Relaxed surfaces of AlAgF6 (C2/m)

Miller indices refer to the conventional cell with roughly a = 7.0 Å, b = 6.8 Å, c = 10.3 Å, beta = 97.8°. A slab's termination, or an adsorbate's site, needn't be the most stable one. Unless it was free, the lattice is the bulk crystal's, which may come from another functional.

A (001) slab (4 Ag, 4 Al and 24 F atoms), relaxed in r2SCAN+rVV10:
32
Lattice="4.9206 0 0 -0.1002 4.9196 0 0 0 32.1953" pbc="T T F"
F 2.827 0.198 7.178
F 4.68 2.089 7.178
Ag 3.163 1.722 8.193
F 1.56 1.336 9.333
F 3.516 3.333 9.333
F 0.347 4.481 10.733
F 2.92 0.079 11.098
Al 1.401 1.039 11.097
F 4.801 1.998 11.098
Al 3.81 3.498 11.097
F 2.354 2.515 11.462
F 1.24 0.742 12.861
F 4.104 3.665 12.861
Ag 4.551 0.362 13.99
F 3.023 0.003 14.991
F 4.879 1.898 14.991
F 1.811 1.189 17.204
F 3.668 3.084 17.204
Ag 2.14 2.725 18.205
F 0.53 2.345 19.334
F 2.486 4.342 19.334
F 4.337 0.572 20.733
F 1.89 1.089 21.097
Al 0.37 2.048 21.098
F 3.771 3.008 21.097
Al 2.78 4.508 21.098
F 1.323 3.525 21.462
F 0.21 1.751 22.863
F 3.074 4.674 22.863
Ag 3.528 1.365 24.002
F 2.011 0.998 25.017
F 3.863 2.889 25.017

A (001) slab (6 Ag, 6 Al and 36 F atoms), relaxed in r2SCAN+rVV10 with the first 16 atoms held:
48
Lattice="4.9206 0 0 -0.1002 4.9196 0 0 0 42.2037" pbc="T T F"
F 1.806 1.196 17.208
F 3.662 3.09 17.208
Ag 2.133 2.732 18.209
F 0.522 2.355 19.338
F 2.477 4.35 19.338
F 4.327 0.582 20.737
F 1.88 1.098 21.102
Al 0.36 2.058 21.102
F 3.761 3.018 21.102
Al 2.77 4.518 21.102
F 1.314 3.534 21.467
F 0.198 1.761 22.866
F 3.064 4.685 22.866
Ag 3.508 1.384 23.995
F 1.979 1.026 24.995
F 3.835 2.92 24.995
F 2.827 0.198 7.178
F 4.68 2.089 7.178
Ag 3.163 1.722 8.193
F 1.56 1.336 9.333
F 3.516 3.333 9.333
F 0.347 4.481 10.733
F 2.92 0.079 11.098
Al 1.401 1.039 11.097
F 4.801 1.998 11.098
Al 3.81 3.498 11.097
F 2.354 2.515 11.462
F 1.24 0.742 12.861
F 4.104 3.665 12.861
Ag 4.551 0.362 13.99
F 3.023 0.003 14.991
F 4.879 1.898 14.991
F 0.761 2.218 27.213
F 2.618 4.113 27.213
Ag 1.09 3.754 28.214
F 1.536 0.451 29.342
F 4.4 3.374 29.342
F 3.287 1.601 30.742
Al 1.83 0.618 31.106
F 0.84 2.118 31.106
Al 4.24 3.077 31.106
F 2.72 4.037 31.106
F 0.273 4.554 31.471
F 2.124 0.783 32.871
F 4.08 2.78 32.871
Ag 2.478 2.394 34.01
F 0.961 2.027 35.025
F 2.813 3.918 35.025
